Relaxed point defects in Cu2SnSeS2 (Cmc21)

Each is one defect in a periodic cell, named by the atoms that it adds and removes. Nearby atoms may have rearranged, and its site needn't be the most stable one. Unless it was free, the lattice is the bulk crystal's, which may come from another functional.

One interstitial Sn atom (Cu24S24Se12Sn13, charge +2), relaxed in r2SCAN:
73
Lattice="-11.6328 0 0 -5.8164 10.0945 0 0 0 -12.8998" pbc="T T T"
Cu -9.533 1.031 -12.884
Cu -7.812 4.393 -12.881
Cu -13.635 7.78 -12.869
Cu -9.404 7.825 -12.861
Cu -2.001 0.895 -12.83
Sn -2.628 3.576 -12.024
S -9.586 1.025 -10.604
S -7.975 4.336 -10.616
S -13.676 7.779 -10.593
S -9.554 7.784 -10.587
S -2.058 0.996 -10.514
Se -5.794 1.271 -10.452
Se -11.59 4.675 -10.475
Se -5.774 8.075 -10.461
S -3.979 4.565 -10.148
Sn -11.622 8.803 -9.852
Sn -11.604 2.101 -9.827
Sn -6.151 5.602 -9.728
Cu -7.942 2.268 -9.646
Cu -3.728 2.324 -9.605
Cu -13.699 5.739 -9.586
Cu -9.544 5.701 -9.624
Cu -7.899 8.982 -9.6
Cu -15.326 9.055 -9.63
S -7.872 2.315 -7.366
S -9.54 5.697 -7.351
S -15.348 9.058 -7.355
S -3.75 2.295 -7.311
S -13.651 5.671 -7.31
S -7.854 9.035 -7.336
Se -11.655 2.069 -7.22
Se -11.64 8.791 -7.23
Se -5.871 5.482 -7.139
Sn -5.822 1.254 -6.659
Sn -11.575 4.627 -6.648
Sn -5.77 8.045 -6.617
Cu -3.719 4.408 -6.492
Cu -9.529 1.048 -6.439
Cu -2.087 1.02 -6.405
Cu -7.913 4.382 -6.401
Cu -13.715 7.766 -6.41
Cu -9.522 7.777 -6.417
S -9.61 1.037 -4.155
S -3.87 4.506 -4.168
S -2.089 1.056 -4.137
S -7.976 4.332 -4.13
S -13.702 7.818 -4.138
S -9.569 7.8 -4.137
Se -5.84 1.264 -4.04
Se -11.624 4.649 -4.03
Se -5.779 8.07 -4.005
Sn -6.001 5.522 -3.479
Sn -11.662 2.097 -3.447
Cu -3.759 2.395 -3.374
Sn -11.635 8.819 -3.413
Cu -13.758 5.7 -3.315
Cu -7.955 2.256 -3.208
Cu -9.558 5.711 -3.223
Cu -15.351 9.083 -3.173
Cu -7.911 9.058 -3.232
Cu -3.562 4.32 -1.572
S -3.79 2.039 -1.078
S -13.451 5.748 -1.026
S -7.733 8.987 -0.951
S -7.9 2.316 -0.93
Se -5.72 5.389 -0.86
S -9.38 5.78 -0.949
S -15.296 9.042 -0.9
Se -11.622 2.074 -0.823
Se -11.562 8.8 -0.783
Sn -5.919 1.207 -0.156
Sn -11.356 4.646 -0.241
Sn -5.68 7.947 -0.187

S in place of one Cu atom (Cu23S25Se12Sn12, charge +1), loosely relaxed in r2SCAN:
72
Lattice="-11.6328 0 0 -5.8164 10.0945 0 0 0 -12.8998" pbc="T T T"
S -9.122 0.829 -12.149
S -2.08 1.007 -10.661
S -3.74 4.418 -10.622
S -7.873 4.464 -10.622
S -13.686 7.721 -10.641
S -9.608 7.804 -10.623
Se -5.741 1.305 -10.506
Se -11.578 4.674 -10.527
Se -5.816 8.01 -10.517
S -9.457 1.026 -10.193
Sn -11.743 2.15 -9.865
Sn -5.797 5.461 -9.89
Sn -11.672 8.844 -9.904
Cu -3.674 2.33 -9.676
Cu -13.707 5.655 -9.677
Cu -9.54 5.732 -9.658
Cu -7.94 9.04 -9.697
Cu -7.736 2.446 -9.585
Cu -15.357 8.885 -9.609
S -3.738 2.34 -7.391
S -13.665 5.677 -7.385
S -9.545 5.68 -7.382
S -15.382 9.024 -7.355
S -7.886 9.05 -7.41
Se -11.669 2.098 -7.254
S -7.844 2.323 -7.329
Se -5.833 5.452 -7.263
Se -11.671 8.812 -7.282
Sn -5.767 1.262 -6.664
Sn -11.601 4.646 -6.663
Sn -5.839 8.005 -6.673
Cu -9.54 1.036 -6.499
Cu -2.093 1.031 -6.454
Cu -3.703 4.42 -6.459
Cu -9.54 7.772 -6.489
Cu -7.89 4.414 -6.403
Cu -13.718 7.755 -6.42
S -2.114 1.043 -4.182
S -9.647 1.073 -4.216
S -3.782 4.433 -4.172
S -13.741 7.777 -4.155
S -9.638 7.802 -4.197
S -7.918 4.436 -4.138
Se -11.607 4.663 -4.051
Se -5.877 8.008 -4.057
Se -5.82 1.286 -4.046
Sn -11.72 2.114 -3.444
Sn -5.842 5.455 -3.421
Sn -11.69 8.832 -3.436
Cu -8.001 2.326 -3.272
Cu -13.734 5.679 -3.266
Cu -15.439 9.078 -3.288
Cu -3.743 2.345 -3.238
Cu -9.557 5.749 -3.207
Cu -8.005 9.059 -3.247
S -7.759 2.436 -1.05
S -15.36 8.841 -1.072
S -3.753 2.337 -0.954
S -13.656 5.624 -0.974
S -7.896 9.046 -0.963
Se -11.685 2.077 -0.859
S -9.566 5.705 -0.929
Se -5.81 5.48 -0.805
Se -11.686 8.822 -0.814
Sn -11.598 4.59 -0.263
Sn -5.826 8.017 -0.254
Sn -5.797 1.29 -0.235
Cu -2.104 1.053 -0.036
Cu -7.875 4.44 -0.01
Cu -3.683 4.403 -0.011
Cu -13.746 7.667 -0.028
Cu -9.549 7.793 -0.013

Se in place of one Cu atom (Cu23S24Se13Sn12, charge +1), loosely relaxed in r2SCAN:
72
Lattice="-11.6328 0 0 -5.8164 10.0945 0 0 0 -12.8998" pbc="T T T"
Cu -3.677 4.41 -12.893
Cu -7.871 4.469 -12.898
Cu -13.687 7.649 -12.879
Se -9.042 0.8 -12.504
S -2.097 1.009 -10.64
S -7.876 4.441 -10.612
S -3.747 4.417 -10.609
S -13.698 7.731 -10.612
S -9.616 7.798 -10.621
Se -5.766 1.31 -10.498
Se -11.589 4.661 -10.512
Se -5.815 8.021 -10.483
S -9.514 1.039 -10.237
Sn -11.729 2.13 -9.895
Sn -5.808 5.445 -9.873
Sn -11.677 8.839 -9.887
Cu -3.711 2.327 -9.662
Cu -13.714 5.658 -9.669
Cu -9.542 5.721 -9.664
Cu -7.952 9.035 -9.677
Cu -7.801 2.406 -9.594
Cu -15.361 8.939 -9.598
S -3.743 2.339 -7.383
S -13.672 5.676 -7.385
S -9.549 5.687 -7.385
S -7.874 9.041 -7.394
Se -11.66 2.078 -7.274
S -7.851 2.324 -7.33
Se -5.835 5.447 -7.255
Se -11.672 8.807 -7.268
S -15.39 9.032 -7.337
Sn -5.781 1.265 -6.674
Sn -11.602 4.64 -6.679
Sn -5.825 7.997 -6.656
Cu -9.538 1.044 -6.47
Cu -2.094 1.029 -6.462
Cu -3.709 4.42 -6.459
Cu -9.54 7.777 -6.477
Cu -7.898 4.416 -6.418
Cu -13.726 7.752 -6.429
S -2.111 1.03 -4.186
S -9.654 1.072 -4.183
S -3.786 4.432 -4.173
S -13.72 7.766 -4.16
S -9.626 7.794 -4.191
S -7.907 4.44 -4.14
Se -11.612 4.671 -4.062
Se -5.824 1.297 -4.041
Se -5.847 8.032 -4.035
Sn -11.727 2.125 -3.454
Sn -5.841 5.474 -3.438
Sn -11.679 8.824 -3.449
Cu -7.99 2.334 -3.294
Cu -13.741 5.671 -3.264
Cu -15.379 9.078 -3.277
Cu -3.739 2.341 -3.247
Cu -9.562 5.732 -3.21
Cu -7.991 9.053 -3.237
S -7.74 2.434 -1.041
S -3.742 2.365 -0.965
S -13.658 5.637 -0.977
S -15.34 8.803 -1.042
S -7.908 9.076 -0.956
Se -11.737 2.107 -0.878
S -9.566 5.704 -0.933
Se -5.793 5.488 -0.8
Se -11.671 8.808 -0.812
Sn -5.735 1.265 -0.213
Sn -11.607 4.606 -0.248
Sn -5.868 8.033 -0.214
Cu -2.121 1.072 -0.012
Cu -9.544 7.793 -0.009

Cu in place of one S atom (Cu25S23Se12Sn12, charge +1), loosely relaxed in r2SCAN:
72
Lattice="-11.6328 0 0 -5.8164 10.0945 0 0 0 -12.8998" pbc="T T T"
Cu -2.086 0.988 -12.838
Cu -8.846 0.83 -10.753
S -3.792 4.343 -10.665
S -7.93 4.575 -10.66
Se -6.397 1.144 -10.568
S -1.837 1.105 -10.59
S -13.727 7.671 -10.638
S -9.599 7.891 -10.626
Se -11.608 4.511 -10.47
Se -5.861 7.996 -10.467
Sn -11.157 1.846 -10.052
Sn -5.803 5.427 -9.858
Sn -11.698 8.755 -9.847
Cu -13.745 5.57 -9.7
Cu -9.667 5.781 -9.694
Cu -7.95 9.148 -9.656
Cu -3.248 2.491 -9.547
Cu -15.376 8.67 -9.53
Cu -7.843 2.799 -9.373
Se -11.632 2.055 -7.376
S -3.715 2.344 -7.369
S -13.644 5.657 -7.399
S -9.555 5.729 -7.411
S -7.883 9.056 -7.374
S -15.383 9.045 -7.345
S -7.909 2.325 -7.244
Se -5.795 5.445 -7.23
Se -11.683 8.799 -7.233
Sn -5.772 1.283 -6.694
Sn -11.569 4.581 -6.731
Sn -5.835 8.011 -6.646
Cu -9.623 1.049 -6.418
Cu -2.06 1.037 -6.434
Cu -3.657 4.418 -6.422
Cu -7.893 4.479 -6.427
Cu -13.728 7.714 -6.408
Cu -9.542 7.79 -6.448
S -2.066 1.053 -4.153
S -9.589 7.806 -4.164
S -9.582 1.035 -4.138
Se -5.778 1.288 -4.057
S -7.897 4.433 -4.147
S -3.769 4.415 -4.138
Se -11.596 4.651 -4.09
S -13.726 7.744 -4.128
Se -5.797 8.016 -4.021
Sn -11.645 2.109 -3.474
Sn -11.67 8.814 -3.465
Sn -5.837 5.455 -3.441
Cu -7.906 2.326 -3.273
Cu -3.721 2.333 -3.182
Cu -13.717 5.646 -3.235
Cu -9.561 5.722 -3.223
Cu -15.357 9.064 -3.171
Cu -7.921 9.053 -3.243
S -7.851 2.396 -0.97
S -3.744 2.258 -0.896
S -13.629 5.603 -0.948
S -9.564 5.725 -0.945
S -15.35 8.972 -0.877
S -7.853 9.042 -0.948
Se -11.675 2.076 -0.837
Se -5.776 5.435 -0.812
Se -11.664 8.795 -0.839
Cu -9.512 1.028 -0.454
Sn -5.831 1.242 -0.253
Sn -11.561 4.623 -0.159
Sn -5.825 7.975 -0.197
Cu -3.662 4.35 -0.05
Cu -7.883 4.481 -0.035
Cu -13.673 7.661 -0.009
Cu -9.526 7.806 -0.007

Cu in place of one S atom (Cu25S23Se12Sn12, charge -1), loosely relaxed in r2SCAN:
72
Lattice="-11.6328 0 0 -5.8164 10.0945 0 0 0 -12.8998" pbc="T T T"
Cu -7.896 4.398 -12.876
Cu -9.475 7.708 -12.853
Cu -2.102 1.023 -12.827
Cu -3.678 4.416 -12.784
Cu -13.678 7.676 -12.85
Cu -9.196 1.683 -11.043
S -8.419 3.784 -10.739
S -2.134 1.13 -10.559
S -9.487 7.596 -10.566
S -13.736 7.924 -10.591
Se -5.622 1.196 -10.452
S -4.002 4.556 -10.545
Se -5.703 8.367 -10.477
Se -11.898 4.498 -10.41
Sn -6.327 5.545 -10.095
Sn -11.456 1.679 -9.971
Sn -11.538 8.701 -9.891
Cu -9.732 5.418 -9.678
Cu -13.927 5.809 -9.723
Cu -7.95 9.104 -9.684
Cu -15.308 9.323 -9.688
Cu -3.692 2.528 -9.607
Cu -7.41 2.305 -9.403
S -13.689 5.708 -7.407
S -9.563 5.657 -7.399
S -15.379 9.109 -7.4
S -7.877 9.053 -7.382
Se -11.651 2.066 -7.291
S -3.712 2.396 -7.326
Se -5.82 5.479 -7.29
Se -11.655 8.791 -7.26
S -7.791 2.326 -7.237
Sn -11.632 4.603 -6.736
Sn -5.805 7.968 -6.724
Sn -5.708 1.244 -6.631
Cu -9.546 1.079 -6.455
Cu -9.533 7.752 -6.487
Cu -2.079 1.04 -6.429
Cu -7.856 4.484 -6.403
Cu -3.71 4.487 -6.407
Cu -13.736 7.772 -6.439
S -9.605 1.059 -4.161
S -9.583 7.766 -4.177
S -2.085 1.044 -4.142
S -7.902 4.406 -4.117
S -3.805 4.444 -4.108
Se -11.642 4.648 -4.081
S -13.704 7.76 -4.148
Se -5.802 8.027 -4.07
Se -5.776 1.251 -3.995
Sn -11.675 2.114 -3.46
Sn -5.872 5.491 -3.382
Sn -11.643 8.778 -3.423
Cu -7.912 2.287 -3.247
Cu -3.723 2.348 -3.182
Cu -13.739 5.675 -3.194
Cu -9.594 5.684 -3.208
Cu -7.926 9.036 -3.243
Cu -15.358 9.072 -3.226
S -7.762 2.289 -0.96
S -3.716 2.368 -0.897
S -13.639 5.61 -0.905
S -9.591 5.647 -0.929
S -15.362 8.909 -0.948
S -7.885 9.052 -0.947
Se -11.643 2.063 -0.815
Se -11.624 8.75 -0.788
Se -5.844 5.478 -0.732
Cu -9.485 0.979 -0.582
Sn -5.71 1.219 -0.19
Sn -5.845 8.061 -0.11
Sn -11.597 4.619 -0.045

Cu in place of one S atom (Cu25S23Se12Sn12, charge -3), relaxed in r2SCAN:
72
Lattice="-11.6328 0 0 -5.8164 10.0945 0 0 0 -12.8998" pbc="T T T"
Cu -2.177 1.036 -12.849
Cu -8.095 4.36 -12.775
Cu -3.701 4.417 -12.766
S -13.795 7.764 -10.896
S -9.355 7.709 -10.79
S -2.01 1.173 -10.594
Se -5.613 1.206 -10.536
S -8.06 4.171 -10.509
S -3.725 4.439 -10.479
Se -11.718 4.519 -10.482
Se -5.778 8.312 -10.376
Sn -5.938 5.53 -10.258
Cu -13.106 9.761 -10.319
Sn -11.244 1.757 -10.122
Cu -9.605 5.635 -9.736
Cu -13.732 5.835 -9.663
Cu -8.017 9.188 -9.694
Cu -3.596 2.403 -9.564
Cu -7.463 2.247 -9.544
Cu -15.221 8.637 -9.46
Sn -11.427 7.718 -9.398
Se -5.86 5.523 -7.49
Se -11.704 2.098 -7.382
S -7.894 2.331 -7.375
S -9.61 5.739 -7.414
S -13.687 5.754 -7.379
S -7.96 9.09 -7.414
S -3.77 2.359 -7.334
S -15.42 9.085 -7.323
Sn -11.642 4.601 -6.732
Sn -5.899 7.997 -6.728
Cu -7.861 4.486 -6.575
Se -11.707 8.966 -6.609
Cu -9.614 1.132 -6.49
Sn -5.823 1.408 -6.5
Cu -3.777 4.498 -6.545
Cu -2.095 1.052 -6.433
Cu -9.513 7.778 -6.409
Cu -13.836 7.764 -6.323
S -7.877 4.509 -4.309
S -3.865 4.49 -4.276
S -9.598 1.133 -4.201
S -2.118 1.11 -4.156
Se -5.865 8.03 -4.167
Se -11.646 4.694 -4.103
S -9.554 7.79 -4.094
S -13.825 7.742 -4.032
Se -5.814 1.47 -3.891
Sn -11.701 8.92 -3.753
Sn -11.682 2.147 -3.502
Cu -7.978 2.485 -3.29
Cu -13.833 5.609 -3.255
Cu -9.541 5.681 -3.274
Cu -15.489 9.13 -3.303
Cu -7.894 9.101 -3.282
Cu -3.709 2.496 -3.213
Sn -5.888 5.476 -3.138
S -7.83 2.406 -0.986
S -13.731 5.607 -0.976
S -9.602 5.657 -0.998
Se -11.644 8.85 -1.013
S -15.448 9.019 -1.022
S -7.881 9.102 -1.001
Se -11.72 2.12 -0.856
S -3.774 2.397 -0.925
Cu -9.554 1.091 -0.713
Cu -13.681 7.764 -0.255
Sn -5.796 1.253 -0.223
Sn -11.643 4.677 -0.166
Se -5.932 5.543 -0.092
Cu -9.549 7.773 -0.14
Sn -5.865 8.137 -0.054

Cu in place of one Se atom (Cu25S24Se11Sn12, charge -1), loosely relaxed in r2SCAN:
72
Lattice="-11.6328 0 0 -5.8164 10.0945 0 0 0 -12.8998" pbc="T T T"
Cu -7.906 4.396 -12.863
Cu -3.704 4.418 -12.88
Cu -13.724 7.759 -12.861
Cu -9.541 7.775 -12.882
S -9.611 1.05 -10.702
S -2.099 1.046 -10.717
S -7.938 4.405 -10.581
S -3.765 4.443 -10.59
S -13.685 7.718 -10.58
S -9.602 7.75 -10.6
Se -5.819 1.288 -10.5
Se -5.786 8.01 -10.502
Se -11.641 4.464 -10.432
Sn -5.867 5.438 -9.919
Sn -11.648 8.812 -9.911
Cu -7.924 9.074 -9.77
Cu -7.996 2.299 -9.708
Cu -3.717 2.324 -9.709
Cu -15.323 9.092 -9.749
Sn -11.694 1.803 -9.579
Cu -13.68 5.629 -9.616
Cu -9.645 5.665 -9.629
S -7.84 9.039 -7.47
S -7.89 2.326 -7.403
S -3.676 2.383 -7.409
S -15.399 9.083 -7.449
Se -5.836 5.458 -7.284
S -13.575 5.707 -7.332
S -9.632 5.715 -7.344
Se -11.65 8.859 -7.274
Cu -11.63 1.891 -7.057
Sn -5.765 1.327 -6.722
Sn -5.799 7.999 -6.677
Sn -11.575 4.368 -6.61
Cu -7.946 4.43 -6.475
Cu -3.666 4.488 -6.491
Cu -13.736 7.807 -6.469
Cu -9.545 7.819 -6.462
Cu -9.354 0.919 -6.382
Cu -2.271 0.887 -6.397
S -9.584 1.097 -4.157
S -2.037 1.074 -4.173
S -7.892 4.458 -4.174
S -3.757 4.48 -4.181
S -13.701 7.82 -4.168
S -9.581 7.821 -4.169
Se -5.783 1.324 -4.082
Se -5.784 8.038 -4.052
Se -11.616 4.791 -3.94
Sn -11.641 2.24 -3.503
Sn -5.834 5.47 -3.432
Sn -11.647 8.854 -3.445
Cu -7.901 2.367 -3.257
Cu -3.714 2.379 -3.257
Cu -7.904 9.06 -3.251
Cu -13.761 5.746 -3.193
Cu -9.523 5.748 -3.173
Cu -15.362 9.087 -3.214
S -7.84 2.327 -0.962
S -3.743 2.353 -0.971
S -7.874 9.017 -0.965
Se -11.646 2.066 -0.885
S -13.658 5.671 -0.895
S -9.584 5.674 -0.882
S -15.369 9.044 -0.941
Se -5.835 5.451 -0.802
Se -11.661 8.816 -0.813
Sn -5.778 1.288 -0.225
Sn -5.797 8.02 -0.226
Cu -2.092 1.03 -0.077
Cu -9.514 1.058 -0.068
Sn -11.618 4.585 -0.107

Cu in place of one Se atom (Cu25S24Se11Sn12, charge -3), relaxed in r2SCAN:
72
Lattice="-11.6328 0 0 -5.8164 10.0945 0 0 0 -12.8998" pbc="T T T"
Cu -7.972 4.389 -12.888
Cu -3.635 4.407 -12.883
Cu -9.567 7.773 -12.857
Cu -13.658 7.695 -12.847
S -9.651 1.107 -10.703
S -2.07 1.126 -10.704
Se -5.797 7.991 -10.687
S -7.955 4.4 -10.608
S -3.743 4.437 -10.605
S -13.691 7.753 -10.578
S -9.594 7.791 -10.584
Se -5.828 1.31 -10.487
Se -11.647 4.506 -10.413
Sn -5.866 5.476 -10.002
Sn -11.653 8.834 -9.889
Cu -15.394 9.116 -9.813
Cu -7.866 9.127 -9.818
Cu -8.085 2.331 -9.652
Cu -3.701 2.333 -9.675
Cu -13.719 5.673 -9.607
Cu -9.631 5.687 -9.621
Sn -11.69 1.848 -9.452
Cu -11.626 0.125 -7.538
Se -5.792 5.234 -7.462
S -15.478 8.992 -7.522
S -7.75 8.981 -7.526
S -8.005 2.307 -7.373
S -3.636 2.329 -7.392
S -13.535 5.757 -7.334
S -9.575 5.84 -7.341
Se -11.656 8.934 -7.252
Sn -11.487 4.293 -6.856
Sn -5.812 1.416 -6.744
Cu -3.575 4.457 -6.557
Cu -7.943 4.477 -6.499
Cu -13.722 7.845 -6.452
Cu -9.379 0.792 -6.393
Cu -2.289 0.79 -6.425
Cu -9.546 7.925 -6.43
Sn -5.799 7.708 -6.304
S -9.588 1.072 -4.173
S -2.034 1.064 -4.198
S -7.876 4.484 -4.195
S -3.767 4.498 -4.24
S -13.723 7.815 -4.162
S -9.605 7.843 -4.152
Se -5.773 1.342 -4.1
Se -11.605 4.708 -4.105
Sn -11.638 2.214 -3.492
Sn -11.678 8.888 -3.45
Cu -7.901 2.367 -3.31
Cu -3.69 2.413 -3.3
Sn -5.827 5.428 -3.302
Cu -13.719 5.69 -3.261
Se -5.815 8.016 -3.26
Cu -9.577 5.718 -3.23
Cu -15.271 9.136 -3.107
Cu -8.039 9.131 -3.144
S -7.85 2.341 -1.006
S -3.757 2.372 -1.009
S -13.62 5.648 -0.953
Se -11.65 2.07 -0.872
S -9.591 5.704 -0.932
Se -11.658 8.837 -0.815
S -15.245 9.089 -0.817
S -7.984 9.111 -0.847
Se -5.824 5.345 -0.693
Sn -5.797 8.003 -0.523
Sn -5.791 1.313 -0.224
Sn -11.588 4.591 -0.105
Cu -9.496 1.118 -0.044
Cu -2.122 1.119 -0.041

Cu in place of one Sn atom (Cu25S24Se12Sn11, charge -3), loosely relaxed in r2SCAN:
72
Lattice="-11.6328 0 0 -5.8164 10.0945 0 0 0 -12.8998" pbc="T T T"
Cu -7.924 4.383 -12.856
Cu -3.721 4.411 -12.878
Cu -13.724 7.753 -12.857
Cu -9.491 7.761 -12.876
Cu -9.462 1.021 -12.823
Cu -2.104 1.035 -12.766
S -9.687 1.1 -10.591
S -7.973 4.307 -10.575
S -3.819 4.444 -10.585
S -13.698 7.749 -10.565
S -9.526 7.758 -10.579
S -2.011 1.136 -10.535
Se -5.792 1.278 -10.46
Se -11.677 4.448 -10.451
Se -5.719 8.131 -10.469
Cu -11.652 2.002 -10.015
Sn -5.932 5.501 -9.987
Sn -11.61 8.784 -9.925
Cu -8.013 2.229 -9.661
Cu -3.685 2.36 -9.687
Cu -13.684 5.62 -9.715
Cu -9.67 5.614 -9.71
Cu -7.872 9.131 -9.704
Cu -15.29 9.174 -9.664
Se -11.63 2.085 -7.485
S -7.88 2.287 -7.373
S -3.712 2.307 -7.392
S -13.646 5.671 -7.387
S -9.601 5.69 -7.393
S -15.37 9.076 -7.359
S -7.837 9.058 -7.393
Se -5.843 5.444 -7.321
Se -11.647 8.833 -7.281
Sn -5.782 1.301 -6.678
Sn -11.612 4.491 -6.726
Sn -5.789 7.989 -6.703
Cu -9.635 1.107 -6.466
Cu -1.968 1.092 -6.473
Cu -7.915 4.4 -6.486
Cu -3.705 4.405 -6.507
Cu -13.72 7.756 -6.455
Cu -9.516 7.787 -6.484
S -9.607 1.071 -4.164
S -2.048 1.056 -4.169
S -7.893 4.41 -4.181
S -3.79 4.423 -4.187
S -13.695 7.777 -4.161
S -9.573 7.794 -4.174
Se -11.623 4.655 -4.055
Se -5.796 1.261 -4.031
Se -5.792 8.005 -4.05
Sn -11.654 2.121 -3.382
Sn -5.85 5.454 -3.425
Sn -11.641 8.805 -3.417
Cu -7.919 2.315 -3.246
Cu -3.723 2.337 -3.216
Cu -13.751 5.675 -3.236
Cu -9.562 5.697 -3.213
Cu -15.361 9.07 -3.222
Cu -7.909 9.054 -3.217
S -7.856 2.302 -0.949
S -3.737 2.317 -0.924
S -13.685 5.673 -0.938
S -9.6 5.67 -0.922
S -15.364 9.064 -0.94
S -7.85 9.072 -0.926
Se -11.645 2.092 -0.788
Se -5.859 5.46 -0.79
Se -11.639 8.808 -0.777
Sn -5.79 1.291 -0.177
Sn -5.785 8.052 -0.18
Sn -11.644 4.647 -0.047

Cu in place of one Sn atom (Cu25S24Se12Sn11, charge -2, atomic moments summing to 0.9 μB), loosely relaxed in r2SCAN:
72
Lattice="-11.6328 0 0 -5.8164 10.0945 0 0 0 -12.8998" pbc="T T T"
Cu -7.91 4.39 -12.871
Cu -3.716 4.412 -12.89
Cu -13.729 7.755 -12.865
Cu -9.516 7.764 -12.882
Cu -9.53 1.045 -12.827
Cu -2.122 1.032 -12.797
S -9.748 1.109 -10.588
S -1.958 1.098 -10.575
S -7.922 4.34 -10.586
S -3.774 4.412 -10.595
S -13.712 7.769 -10.58
S -9.551 7.768 -10.589
Se -5.792 1.281 -10.465
Se -5.762 8.054 -10.464
Se -11.636 4.513 -10.447
Cu -11.69 2.102 -9.955
Sn -5.874 5.457 -9.943
Sn -11.625 8.791 -9.907
Cu -8.019 2.225 -9.717
Cu -3.642 2.31 -9.668
Cu -9.607 5.631 -9.69
Cu -13.693 5.656 -9.708
Cu -7.879 9.116 -9.712
Cu -15.323 9.165 -9.698
Se -11.633 2.089 -7.43
S -7.865 2.297 -7.404
S -3.719 2.322 -7.377
S -13.649 5.672 -7.387
S -9.589 5.69 -7.38
S -15.374 9.067 -7.376
S -7.852 9.053 -7.393
Se -5.841 5.451 -7.298
Se -11.652 8.817 -7.27
Sn -5.788 1.288 -6.685
Sn -11.607 4.506 -6.714
Sn -5.794 8.007 -6.695
Cu -9.594 1.1 -6.478
Cu -1.985 1.083 -6.464
Cu -7.913 4.392 -6.476
Cu -3.708 4.422 -6.488
Cu -9.518 7.78 -6.467
Cu -13.727 7.757 -6.439
S -9.6 1.064 -4.169
S -2.055 1.052 -4.164
S -7.89 4.403 -4.172
S -3.78 4.426 -4.173
S -9.578 7.79 -4.164
Se -11.617 4.654 -4.059
S -13.702 7.772 -4.148
Se -5.797 1.27 -4.043
Se -5.793 8.005 -4.047
Sn -11.651 2.12 -3.409
Sn -5.848 5.451 -3.438
Sn -11.647 8.81 -3.433
Cu -7.924 2.311 -3.231
Cu -3.725 2.336 -3.215
Cu -13.741 5.673 -3.221
Cu -9.554 5.694 -3.21
Cu -15.362 9.073 -3.211
Cu -7.909 9.051 -3.223
S -7.87 2.296 -0.932
S -3.743 2.32 -0.928
S -13.666 5.67 -0.927
S -9.59 5.67 -0.921
S -15.374 9.062 -0.926
S -7.861 9.055 -0.932
Se -11.662 2.095 -0.809
Se -5.841 5.458 -0.801
Se -11.651 8.814 -0.796
Sn -5.797 1.289 -0.194
Sn -5.796 8.038 -0.191
Sn -11.625 4.633 -0.069

Sn in place of one S atom (Cu24S23Se12Sn13, charge -2), loosely relaxed in r2SCAN:
72
Lattice="-11.6328 0 0 -5.8164 10.0945 0 0 0 -12.8998" pbc="T T T"
Cu -7.852 4.344 -12.891
Cu -2.027 1.051 -12.781
Cu -3.702 4.414 -12.843
Sn -9.443 0.864 -10.848
S -13.538 7.711 -10.682
S -8.153 4.052 -10.649
S -4.122 4.585 -10.608
S -9.345 7.71 -10.632
Se -5.514 8.807 -10.564
Se -5.688 1.193 -10.498
S -2.25 1.257 -10.496
Se -11.806 4.744 -10.381
Sn -6.356 5.792 -10.162
Sn -11.438 8.712 -9.913
Sn -11.713 2.15 -9.841
Cu -9.601 5.603 -9.674
Cu -14.035 5.697 -9.7
Cu -7.888 9.231 -9.697
Cu -3.87 2.597 -9.622
Cu -7.589 2.244 -9.514
Cu -15.071 8.564 -9.37
S -3.827 2.399 -7.358
Se -5.886 5.462 -7.396
S -13.768 5.679 -7.411
S -9.583 5.682 -7.394
S -7.887 9.054 -7.423
S -7.9 2.287 -7.315
Se -11.666 8.786 -7.278
S -15.42 9.089 -7.256
Se -11.762 2.169 -7.192
Sn -5.87 7.932 -6.697
Sn -5.81 1.246 -6.636
Sn -11.665 4.698 -6.643
Cu -2.202 1.036 -6.512
Cu -9.531 7.772 -6.46
Cu -9.65 1.142 -6.412
Cu -7.879 4.445 -6.449
Cu -3.779 4.47 -6.395
Cu -13.735 7.731 -6.441
S -2.196 1.056 -4.265
S -7.948 4.382 -4.162
S -13.686 7.765 -4.163
S -9.535 7.78 -4.16
S -9.819 1.128 -4.149
S -3.842 4.464 -4.114
Se -11.668 4.696 -4.11
Se -5.823 8.038 -4.08
Se -5.865 1.246 -4.017
Sn -11.609 8.774 -3.453
Sn -5.93 5.496 -3.427
Cu -15.333 9.127 -3.4
Cu -8.057 2.256 -3.341
Cu -3.789 2.336 -3.237
Cu -13.738 5.669 -3.214
Cu -9.619 5.68 -3.226
Cu -7.922 9.149 -3.223
Sn -11.927 2.153 -3.079
S -7.623 2.316 -1.071
S -15.248 8.794 -1.131
S -3.606 2.354 -0.942
S -13.564 5.5 -0.929
S -9.526 5.62 -0.942
S -7.792 9.095 -0.945
Se -5.817 5.503 -0.785
Se -11.545 8.752 -0.823
Cu -9.175 0.817 -0.562
Sn -5.618 1.224 -0.244
Se -11.285 1.868 -0.1
Sn -11.495 4.488 -0.069
Cu -13.616 7.599 -0.055
Sn -5.73 8.079 -0.145
Cu -9.387 7.708 -0.03
